Relaxed surfaces of Ga2AlTe3 (C2/m)

Miller indices refer to the conventional cell with roughly a = 19.5 Å, b = 4.1 Å, c = 11.3 Å, beta = 111.0°. A slab's termination, or an adsorbate's site, needn't be the most stable one. Unless it was free, the lattice is the bulk crystal's, which may come from another functional.

A (20-1) slab (4 Al, 8 Ga and 12 Te atoms), relaxed in r2SCAN+rVV10:
24
Lattice="4.0912 0 0 2.0456 11.7522 0 0 0 27.451" pbc="T T F"
Te 4.091 5.415 7.137
Te 2.046 1.702 7.921
Te 2.046 8.989 8.049
Al 2.046 4.298 8.408
Ga 4.091 7.455 8.883
Ga 4.091 1.168 9.582
Ga 2.046 10.571 10.195
Ga 2.046 4.292 10.875
Al 4.091 7.429 11.35
Te 4.091 2.766 11.72
Te 4.091 10.021 11.855
Te 2.046 6.317 12.621
Te 2.046 1.016 14.83
Te 2.046 9.064 15.596
Te 4.091 4.567 15.731
Al 2.046 11.656 16.101
Ga 2.046 3.041 16.576
Ga 4.091 8.514 17.256
Ga 4.091 6.165 17.869
Ga 2.046 11.63 18.568
Al 2.046 3.035 19.043
Te 4.091 10.096 19.402
Te 2.046 5.631 19.53
Te 4.091 1.917 20.314
